Relaxed surfaces of Zr3SSe3 (Cm)

Miller indices refer to the conventional cell with roughly a = 14.1 Å, b = 3.7 Å, c = 6.6 Å, beta = 116.0°. A slab's termination, or an adsorbate's site, needn't be the most stable one. Unless it was free, the lattice is the bulk crystal's, which may come from another functional.

A (20-1) slab (2 S, 6 Se and 6 Zr atoms), relaxed in r2SCAN+rVV10 with the first 6 atoms held:
14
Lattice="3.6269 0 0 1.8134 7.2996 0 0 0 24.1611" pbc="T T F"
Zr 3.627 2.941 10.466
Se 1.813 4.921 10.521
S 1.813 1.016 10.906
Se 3.627 3.22 13.255
Se 1.813 6.477 13.61
Zr 1.813 1.158 13.66
Se 3.627 6.229 7.444
Se 3.627 2.278 7.792
Zr 1.813 4.239 8.03
Zr 1.813 7.296 9.22
Zr 1.813 4.2 15.082
Zr 1.813 7.173 16.11
Se 1.813 1.835 16.356
S 3.627 5.31 16.584

A (311) slab (5 S, 15 Se and 15 Zr atoms, net moment 3.5 μB), relaxed in r2SCAN+rVV10 with the first 10 atoms held:
35
Lattice="7.4632 0 0 -0.054 8.9779 0 0 0 25.0947" pbc="T T F"
S 0.243 6.516 10.533
Se 3.965 6.77 10.773
Se 2.277 0.495 12.048
Se 5.967 0.665 12.18
Zr 3.932 2.572 12.454
Zr 6.003 6.925 12.503
Zr 0.545 2.488 12.641
S 5.944 4.307 12.807
Se 2.203 4.562 13.047
Se 4.15 7.434 14.453
Se 5.806 4.959 7.371
Se 2.163 4.902 7.5
Zr 0.189 6.673 8.093
S 2.049 8.599 8.108
Se 5.944 8.734 8.122
Zr 2.054 2.167 8.19
Zr 4.072 6.783 8.215
Se 4.043 2.658 9.774
Se 0.237 2.905 9.928
Zr 0.397 0.197 10.099
Zr 5.663 4.786 10.115
Zr 2.336 4.706 10.31
Se 0.489 7.151 14.257
Zr 2.098 0.286 14.775
Zr 4.201 4.673 14.907
Zr 6.32 0.197 14.969
S 4.234 2.036 15.054
Se 0.388 2.375 15.348
Zr 2.506 2.482 16.783
Zr 0.373 7.207 16.826
Se 6.006 5.209 16.901
Se 2.39 5.181 17.014
Zr 4.261 7.239 16.99
S 2.308 8.949 17.442
Se 6.137 0.012 17.728

A (11-1) slab (4 S, 12 Se and 12 Zr atoms), relaxed in r2SCAN+rVV10 with the first 10 atoms held:
28
Lattice="7.4632 0 0 3.8841 6.4411 0 0 0 26.6724" pbc="T T F"
Zr 9.273 3.338 11.655
Zr 5.699 0.056 11.785
Zr 5.887 3.411 11.846
Se 7.619 1.581 12.833
Se 3.845 1.794 12.807
S 9.523 4.858 13.849
Se 5.782 5.207 13.839
Zr 7.511 3.38 14.824
Zr 3.936 0.098 14.955
Zr 4.125 3.452 15.016
Se 9.462 4.917 7.449
S 5.577 4.673 7.592
Zr 3.947 6.289 8.679
Zr 3.699 3.356 8.825
Zr 7.611 3.552 8.808
Se 1.901 1.567 9.541
Se 5.687 1.682 9.571
Se 7.515 5.233 10.739
S 3.856 4.89 10.79
Se 2.031 1.746 15.845
Se 5.893 1.559 15.938
S 7.7 4.96 17.05
Se 4.023 5.193 17.159
Zr 5.821 3.243 17.868
Zr 2.195 3.392 17.858
Zr 2.134 0.32 18.048
Se 3.965 1.866 19.225
Se 7.82 1.987 19.245

A (11-3) slab (7 S, 21 Se and 21 Zr atoms, net moment 2.6 μB), relaxed in r2SCAN+rVV10 with the first 19 atoms held:
49
Lattice="7.3687 0 0 -1.9585 11.4745 0 0 0 28.4423" pbc="T T F"
S 4.139 2.441 11.932
Se -0.215 8.038 12.014
Zr 6.435 3.612 12.483
Se 1.485 4.823 12.906
Se 3.984 10.631 12.891
Zr 4.716 8.063 13.179
Zr 1.907 2.15 13.525
S 5.031 5.459 13.734
Se 0.677 11.057 13.816
Zr -0.041 6.631 14.285
Se 6.835 2.175 14.693
Se 2.378 7.842 14.708
Zr -1.76 11.081 14.981
Zr 2.8 5.168 15.327
S -1.445 8.478 15.536
Se 3.529 2.6 15.618
Zr 0.851 9.649 16.087
Se 0.359 5.193 16.495
Se 3.27 10.86 16.51
Se 4.169 7.186 7.553
Se 5.1 2.06 8.316
Zr 4.492 4.668 8.405
Zr 2.952 9.054 9.065
Se 2.092 4.416 9.214
Se 5.254 10.244 9.199
Zr 2.931 1.986 9.855
Zr 5.379 7.552 10.014
S 1.318 10.828 10.018
Se 6.295 5.05 10.228
Zr 5.555 0.499 10.554
Se 0.54 1.8 11.09
Se 2.964 7.581 11.151
Zr 3.788 5.014 11.338
Zr -0.932 10.614 11.718
Zr 1.084 2.613 16.778
Zr 3.718 8.211 17.164
S 1.486 0.043 17.357
Se 4.544 5.633 17.356
Zr 3.791 1.232 18.008
Se 1.182 8.177 18.276
Zr 2.108 5.695 18.471
Se 6.208 2.462 18.651
Zr 4.613 11.222 18.654
S 2.363 3.093 19.105
Se 5.439 8.8 19.29
Zr 4.439 4.307 19.546
Zr 3.022 8.529 20.071
Se 2.406 11.137 20.192
S 3.224 6.094 20.847

A (110) slab (4 S, 12 Se and 12 Zr atoms, net moment 0.3 μB), relaxed in r2SCAN+rVV10 with the first 12 atoms held:
28
Lattice="6.5226 0 0 3.4358 6.6909 0 0 0 28.0457" pbc="T T F"
Zr 3.079 1.7 11.414
Se 7.624 3.471 11.913
Zr 3.433 4.739 12.269
Se 5.631 6.193 12.679
Zr 6.736 1.276 13.178
S 4.373 2.643 13.563
Se 8.844 5.907 14.482
Zr 3.079 0.717 14.905
Se 7.624 2.488 15.404
Zr 3.433 3.756 15.761
Se 5.631 5.21 16.17
Zr 0.213 0.293 16.67
Se 5.608 1.047 7.374
Se 8.054 3.945 7.861
Zr 3.507 2.25 8.376
Zr 3.233 5.664 8.949
Se 2.136 0.258 9.243
Zr 6.795 2.207 9.633
S 4.519 3.665 10.149
Se 5.395 0.199 11.036
S 4.394 1.651 16.981
Se 8.724 4.868 17.925
Zr 6.516 6.467 18.402
Se 1.244 1.719 18.876
Zr 3.693 2.877 19.047
Zr 3.305 6.409 19.716
Se 5.284 4.694 20.189
S 4.317 0.878 20.498

A (021) slab (7 S, 21 Se and 21 Zr atoms, net moment 1.5 μB), relaxed in r2SCAN+rVV10 with the first 19 atoms held:
49
Lattice="7.5215 0 0 0.6881 11.6892 0 0 0 26.9612" pbc="T T F"
Zr 7.461 5.495 11.257
Se 7.189 2.738 11.677
Zr 2.804 6.775 11.753
S 5.912 10.988 11.791
Zr 5.775 8.271 12.238
Se 5.102 5.666 12.529
Se 3.591 2.558 12.699
Zr 3.607 11.647 12.99
Se 3.335 8.889 13.41
Zr 5.784 1.237 13.486
S 1.37 5.45 13.524
Zr 1.233 2.733 13.97
Se 0.56 0.128 14.262
Se 7.259 8.71 14.432
Zr 6.586 6.109 14.723
Se 6.315 3.352 15.143
Zr 1.93 7.389 15.219
S 5.037 11.602 15.257
Zr 4.9 8.885 15.703
Se 1.228 6.809 7.091
Se 0.696 1.978 8.016
Zr 0.566 4.571 8.401
S 6.823 10.269 8.414
Zr 3.29 6.351 8.651
Se 5.674 5.205 8.901
Zr 6.795 7.698 8.952
Se 4.403 1.803 9.11
Zr 4.686 10.968 9.676
Zr 6.715 0.673 9.787
Se 4.26 8.328 9.936
S 2.294 4.735 10.246
Zr 2.092 2.145 10.455
Se 2.192 11.216 10.732
Se 0.654 8.158 11.091
Se 4.186 6.218 15.933
Se 2.654 3.127 16.263
Zr 2.093 0.517 16.502
Se 2.448 9.525 16.842
S 0.541 5.998 16.946
Zr 4.938 1.847 17.163
Zr 7.666 3.44 17.308
Se 7.325 0.873 17.867
Zr 5.765 6.664 17.992
Zr 1.64 7.668 18.412
Zr 4.537 9.61 18.633
S 3.565 0.442 18.732
Se 5.48 4.033 18.726
Se 7.005 8.814 19.198
Se 3.732 7.399 19.902

A (010) slab (6 S, 18 Se and 18 Zr atoms), relaxed in r2SCAN+rVV10:
42
Lattice="6.5226 0 0 0.3489 12.881 0 0 0 24.0672" pbc="T T F"
Se 1.704 1.961 6.976
Se 2.611 8.307 7.176
Se 5.235 11.272 7.241
S 4.236 4.815 7.356
Zr 6.253 3.462 7.928
Zr 0.274 0.018 8.088
Zr 0.508 9.527 8.143
Zr 3.353 6.503 9.021
Zr 3.012 3.304 9.134
Zr 3.796 9.85 9.176
Se 1.046 5.176 9.324
Se 5.131 1.552 9.354
Se 5.601 7.882 9.506
S 1.548 11.224 9.645
S 4.238 4.814 10.944
Se 2.068 1.553 10.974
Zr 6.538 3.342 11.014
Se 2.354 8.227 11
Se 4.493 11.496 11.214
Zr 6.771 12.873 11.237
Zr 6.523 9.721 11.273
Zr 3.088 3.28 12.794
Zr 3.335 6.433 12.83
Se 1.057 5.055 12.853
Se 5.441 1.787 13.067
Se 5.504 7.993 13.093
Zr 3.451 9.782 13.053
S 1.151 11.255 13.124
S 4.635 4.784 14.422
Se 2.165 1.441 14.561
Se 2.044 7.993 14.713
Se 4.481 11.617 14.743
Zr 0.36 3.41 14.891
Zr 6.448 9.745 14.933
Zr 6.439 0.063 15.046
Zr 3.595 3.086 15.924
Zr 3.71 6.458 15.98
Zr 3.166 9.903 16.139
S 1.149 11.256 16.712
Se 1.799 4.832 16.826
Se 5.698 1.866 16.891
Se 5.14 8.401 17.091

A (22-1) slab (7 S, 21 Se and 21 Zr atoms), relaxed in r2SCAN+rVV10 with the first 21 atoms held:
49
Lattice="7.3687 0 0 -1.0112 11.9548 0 0 0 27.8132" pbc="T T F"
Se 6.058 6.763 11.665
Se 0.732 3.258 11.772
Zr 2.736 10.83 11.787
Zr 0.906 0.621 12.204
Zr 5.664 2.396 12.557
Se 0.295 9.965 12.573
S 2.235 6.557 12.689
Se 3.325 1.098 13.395
Zr 0.003 5.165 13.516
Se 4.357 9.549 13.501
Zr 4.531 6.911 13.934
Se 4.931 4.301 14.303
Zr 1.92 8.686 14.286
S 6.871 0.892 14.418
Se -0.418 7.389 15.124
Se 1.625 3.884 15.231
Zr 3.628 11.455 15.246
Zr 1.799 1.247 15.663
Zr 6.556 3.022 16.016
Se 1.187 10.591 16.032
S 3.127 7.182 16.148
S 4.146 11.604 7.517
Se 6.994 2.517 8.3
Se -0.154 9.32 8.586
Zr 2.241 10.492 8.706
Zr 6.269 11.797 8.945
S 1.347 5.919 9.331
Zr 4.789 1.461 9.366
Se 2.292 0.663 9.89
Zr 6.668 4.49 10.069
Se 3.591 8.791 10.06
Zr 3.515 6.217 10.577
Se 4.123 3.661 10.703
Zr 1.037 8.103 10.778
S 6.028 0.178 11.115
Se 4.152 1.83 16.72
Zr 0.86 5.759 17.035
Se 5.149 10.211 17.106
Zr 5.548 7.611 17.297
Se 5.677 5.021 17.717
Zr 2.605 9.317 17.725
S 0.506 1.331 17.892
Zr 5.493 0.435 18.488
Se 0.455 7.939 18.671
Zr 2.841 1.903 18.981
Zr 7.056 3.354 19.09
Se 2.09 4.469 19.16
Se 2.281 11.245 19.542
Se 5.102 2.252 20.479

A (112) slab (6 S, 18 Se and 18 Zr atoms, net moment 1.1 μB), relaxed in r2SCAN+rVV10 with the first 16 atoms held:
42
Lattice="7.3687 0 0 0.9473 9.709 0 0 0 27.4964" pbc="T T F"
S 0.568 2.426 11.478
Se 4.391 3.432 11.759
Zr 5.705 1.056 12.341
Zr 1.972 4.275 12.726
Se 0.906 8.656 12.703
Se 4.212 9.672 12.754
Zr 5.837 7.565 13.114
S 7.044 5.223 13.607
Se 3.498 6.228 13.889
Zr 4.813 3.853 14.471
Se 6.434 1.744 14.833
Se 2.372 2.76 14.883
Zr 1.079 7.072 14.855
Zr 3.997 0.652 15.244
S 6.152 8.02 15.737
Se 2.606 9.025 16.019
Se 7.018 7.433 7.461
Se 2.42 3.053 8.253
Zr 0.772 5.143 8.301
Se 5.909 3.916 8.4
Zr 4.816 8.383 8.67
Zr 7.551 1.964 9.097
S 2.455 9.33 9.181
Se 5.253 0.661 9.547
Zr 7.551 8.01 10.157
Zr 2.854 1.441 10.5
Se 1.813 5.885 10.573
Se 5.112 6.831 10.657
Zr 6.735 4.702 10.924
Zr 3.905 6.711 16.675
Se 5.539 4.595 16.94
Se 1.43 5.544 17.01
Zr 6.65 0.131 17.092
Zr 3.058 3.449 17.413
S 4.34 1.109 17.914
Se 0.702 2.106 18.458
Zr 3.11 9.438 18.49
Zr 5.542 3.014 18.932
Se 4.758 7.513 19.208
Zr 2.517 6.261 19.263
Se 0.851 8.348 19.345
S 3.536 4.013 20.005

A (111) slab (8 S, 24 Se and 24 Zr atoms), relaxed in r2SCAN+rVV10 with the first 26 atoms held:
56
Lattice="7.3687 0 0 3.6798 14.4657 0 0 0 26.4351" pbc="T T F"
S 4.193 2.69 11.48
S 6.033 9.923 11.48
Se 5.423 6.237 11.627
Se 7.263 13.47 11.627
Zr 2.986 5.074 11.699
Zr 4.826 12.306 11.699
Zr 1.962 1.127 11.902
Zr 3.802 8.36 11.902
Se 8.016 3.569 12.045
Se 8.729 7.194 11.975
Se 9.856 10.801 12.045
Se 10.569 14.427 11.975
Zr 5.597 4.09 13.218
Zr 7.437 11.323 13.218
S 3.301 4.736 14.339
S 5.141 11.969 14.339
Se 2.691 1.05 14.485
Se 4.531 8.283 14.485
Zr 2.093 7.119 14.557
Zr 3.933 14.352 14.557
Se 5.997 2.007 14.833
Zr 1.069 3.173 14.761
Se 7.837 9.24 14.833
Zr 2.909 10.406 14.761
Se 7.124 5.614 14.904
Se 8.963 12.847 14.904
Se 5.899 3.991 8.308
S 4.813 0.65 8.412
Se 8.059 11.338 8.612
S 7.014 7.666 8.757
Se 4.376 11.96 8.764
Se 1.323 1.362 9.029
Se 2.397 5.137 9.018
Zr 5.814 9.847 9.047
Zr 3.587 2.835 9.107
Se 3.431 8.545 9.056
Zr 4.841 6.289 9.164
Zr 6.512 13.532 9.182
Zr 10.48 14.014 9.428
Zr 8.448 9.224 10.239
Zr 6.442 2.306 10.318
Zr 4.721 6.185 16.23
Zr 6.57 12.723 16.237
Zr 2.948 1.109 17.091
S 4.529 14.126 17.228
Zr 6.887 1.953 17.292
S 2.453 6.937 17.26
Zr 8.542 9.15 17.278
Zr 7.603 5.506 17.388
Se 3.463 10.569 17.425
Zr 9.525 12.937 17.439
Se 1.772 3.38 17.526
Se 5.34 4.144 17.846
Se 6.262 7.765 17.846
Se 7.435 11.434 18.334
Se 4.978 0.648 18.765

A (111) slab (4 S, 12 Se and 12 Zr atoms, net moment 2.4 μB), relaxed in r2SCAN+rVV10 with the first 14 atoms held:
28
Lattice="7.4632 0 0 -1.8166 7.1413 0 0 0 25.3135" pbc="T T F"
S 3.822 3.401 10.359
Se 0.081 3.718 10.505
Zr 1.81 1.643 10.577
Zr 5.887 1.623 10.781
Se -1.661 6.686 10.853
Se 2.029 6.889 10.924
Zr 2.119 4.416 12.096
S 2.059 2.031 13.218
Zr 0.047 0.274 13.436
Se 5.782 2.349 13.364
Zr 4.125 0.254 13.639
Se 4.04 5.317 13.712
Se 0.266 5.52 13.783
Zr 0.357 3.046 14.955
Se 2.007 4.913 7.423
S 5.629 4.723 7.541
Se 1.897 1.113 7.887
Se 5.759 1.124 7.958
Zr 3.778 2.962 7.957
Zr 0.132 3.12 8.042
Zr 3.911 5.796 9.11
S 0.352 0.625 16.074
Zr 3.891 6.04 16.142
Zr 0.587 6.139 16.239
Se 4.033 1.004 16.446
Se 2.153 4.094 16.81
Se 6.004 4.473 16.953
Zr 6.237 1.958 17.376

A (11-2) slab (5 S, 15 Se and 15 Zr atoms, net moment 1.1 μB), relaxed in r2SCAN+rVV10 with the first 14 atoms held:
35
Lattice="7.3687 0 0 -2.8511 8.646 0 0 0 26.428" pbc="T T F"
S -0.498 4.117 11.5
Zr -0.812 6.779 11.5
Se 1.306 0.704 11.753
Zr 1.799 5.148 12.283
Se 5.368 0.928 12.746
Se 4.218 6.244 12.949
Zr 4.639 3.501 12.997
Zr 2.931 0.71 13.892
S 0.395 6.694 13.892
Se 2.199 3.281 14.145
Zr 2.691 7.724 14.675
Se -1.108 3.505 15.138
Se 0.593 0.175 15.341
Zr -1.837 6.077 15.389
Se 0.521 4.437 7.835
Zr 0.108 0.342 7.927
Se 2.616 0.967 7.972
Zr -0.018 6.934 8.543
S 5.85 1.726 9.118
Se 4.777 6.735 9.135
Zr 5.691 4.313 9.37
Zr 0.939 2.532 9.763
Se 3.298 3.685 10.536
Se 1.707 7.032 10.45
Zr 3.729 0.917 10.587
S 4.246 0.656 16.284
Zr 3.799 3.243 16.369
Se 3.036 5.831 16.499
Zr 6.527 1.754 17.267
Zr 1.946 0.197 17.508
Se -0.132 6.295 17.575
Se 1.524 2.799 17.876
Zr 4.857 5.807 18.346
S 5.106 3.328 18.662
Se 4.266 8.344 18.982

A (511) slab (6 S, 18 Se and 18 Zr atoms, net moment 2.4 μB), relaxed in r2SCAN+rVV10 with the first 19 atoms held:
42
Lattice="7.4632 0 0 1.7085 11.4151 0 0 0 25.7312" pbc="T T F"
S 7.706 4.511 10.792
Zr 7.766 7.137 11.015
Se 3.965 4.712 11.077
Se 3.986 9.724 11.077
Se 7.675 9.864 11.24
Zr 3.932 0.263 11.889
Zr 0.545 0.144 12.055
S 5.944 1.894 12.58
Zr 6.003 4.519 12.804
Se 2.203 2.095 12.866
Se 2.223 7.107 12.865
Se 5.913 7.247 13.028
Zr 3.877 9.061 13.677
Zr 7.955 8.942 13.844
S 5.889 10.692 14.369
Zr 4.241 1.902 14.592
Se 7.924 4.49 14.654
Se 2.149 10.893 14.654
Se 4.15 4.63 14.817
Se 5.843 3.812 7.54
Se 2.254 3.813 7.591
Zr 7.771 5.331 8.487
Zr 4.066 5.447 8.655
S 2.067 7.23 8.935
Se 5.966 7.329 8.933
Se 4.002 0.997 9.315
Se 0.299 1.002 9.388
Zr 2.041 9.708 9.433
Zr 5.765 2.821 10.085
Zr 2.231 2.758 10.199
Zr 2.096 6.381 15.496
Zr 6.224 6.243 15.772
S 4.219 8.109 16.12
Zr 4.155 10.75 16.222
Se 7.849 8.338 16.527
Se 6.004 1.89 16.746
Se 2.406 1.941 16.831
Zr 7.746 3.894 17.121
Zr 4.35 3.913 17.257
Zr 2.531 7.827 17.881
S 2.279 5.335 18.073
Se 6.071 5.508 18.447

A (100) slab (4 S, 12 Se and 12 Zr atoms, net moment 0.6 μB), relaxed in r2SCAN+rVV10 with the first 10 atoms held:
28
Lattice="6.5226 0 0 0 7.2538 0 0 0 28.0943" pbc="T T F"
Zr 0.347 0 12.43
Zr 0.347 3.627 12.43
Se 2.544 0 13.941
Se 2.544 3.627 13.941
Se 5.757 1.813 14.154
Se 5.757 5.44 14.154
Zr 3.428 1.813 15.713
Zr 3.428 5.44 15.713
Zr 0.562 0 15.783
Zr 0.562 3.627 15.783
Se 2.448 0 7.664
Se 5.643 1.839 7.693
Se 5.643 5.415 7.693
Zr 0.283 0 9.281
Zr 3.496 1.808 9.313
Zr 0.227 3.627 9.289
Zr 3.496 5.446 9.313
S 1.372 1.816 10.881
S 1.372 5.438 10.881
Se 4.566 0 10.975
Se 4.62 3.627 10.982
S 4.745 0 17.155
S 4.763 3.627 17.212
Se 1.439 1.836 17.618
Se 1.439 5.418 17.618
Zr 3.752 1.767 18.756
Zr 3.752 5.486 18.756
Se 3.647 0 20.631

A (201) slab (3 S, 9 Se and 9 Zr atoms, net moment 3 μB), relaxed in r2SCAN+rVV10 with the first 7 atoms held:
21
Lattice="3.6269 0 0 1.8134 11.5682 0 0 0 24.6553" pbc="T T F"
Se 3.627 6.393 11.131
S 3.627 0.967 11.424
Zr 3.627 3.72 11.559
Zr 3.627 10.827 12.284
Zr 1.813 6.14 13.096
Se 1.813 8.943 13.097
Se 1.813 3.473 13.524
Se 3.627 0.321 7.489
S 1.813 6.826 7.491
Zr 1.813 9.34 8.161
Zr 3.627 5.541 8.73
Se 1.813 3.509 9.345
Zr 1.813 0.587 9.47
Se 3.627 9.475 10.022
Se 1.813 0.367 14.704
S 3.627 6.395 15.126
Zr 3.627 9.235 15.209
Zr 1.813 4.55 15.842
Zr 3.627 0.287 16.576
Se 3.627 3.055 17.065
Se 1.813 9.288 17.18

A (312) slab (7 S, 21 Se and 21 Zr atoms, net moment 3.7 μB), relaxed in r2SCAN+rVV10 with the first 18 atoms held:
49
Lattice="8.9781 0 0 -2.1528 9.5146 0 0 0 27.3205" pbc="T T F"
Zr 6.988 1.586 11.86
Se 0.011 3.395 12.025
Se 2.916 9.07 12.077
Zr 0.198 9.075 12.409
S 6.559 9.221 12.686
Se 2.724 5.375 12.851
Zr 4.728 7.187 13.016
Zr 4.791 3.854 13.644
Se 6.791 5.663 13.809
Se 2.871 1.824 13.861
Zr 0.153 1.829 14.193
S 6.514 1.975 14.47
Se 0.526 7.643 14.635
Zr 2.53 9.455 14.799
Zr 2.593 6.122 15.427
Se 0.674 4.091 15.644
Se 4.593 7.931 15.593
Zr 6.934 4.096 15.976
Se 7.152 7.969 7.305
Zr 0.111 9.487 7.939
Se 2.153 8.005 8.156
Se 7.055 4.441 8.353
Zr -0.067 6.416 8.633
S 1.874 4.656 8.953
Zr 4.389 4.645 9.067
Se 7.312 0.891 9.287
Zr -0.022 2.93 9.491
Zr -1.863 8.656 10.013
Se 2.126 1.186 10.216
Se 5.114 6.82 10.295
Zr 2.429 6.752 10.562
Se 4.935 3.109 11.079
Zr 6.999 4.924 11.117
S -0.162 6.881 11.104
S 4.337 4.294 16.311
Se 0.452 0.327 16.363
Zr 2.413 2.218 16.633
Zr 0.365 8.355 17.233
Se 4.508 0.751 17.378
Se 7.41 6.276 17.628
Zr 4.766 6.575 17.737
S 2.147 6.434 18.092
Zr 0.373 4.413 18.163
Se 7.351 2.72 18.37
Zr 0.412 1.018 18.835
Se 2.185 2.928 19.304
Zr 2.437 8.602 19.313
Se 5.082 8.548 19.487
S 0.005 8.886 19.796
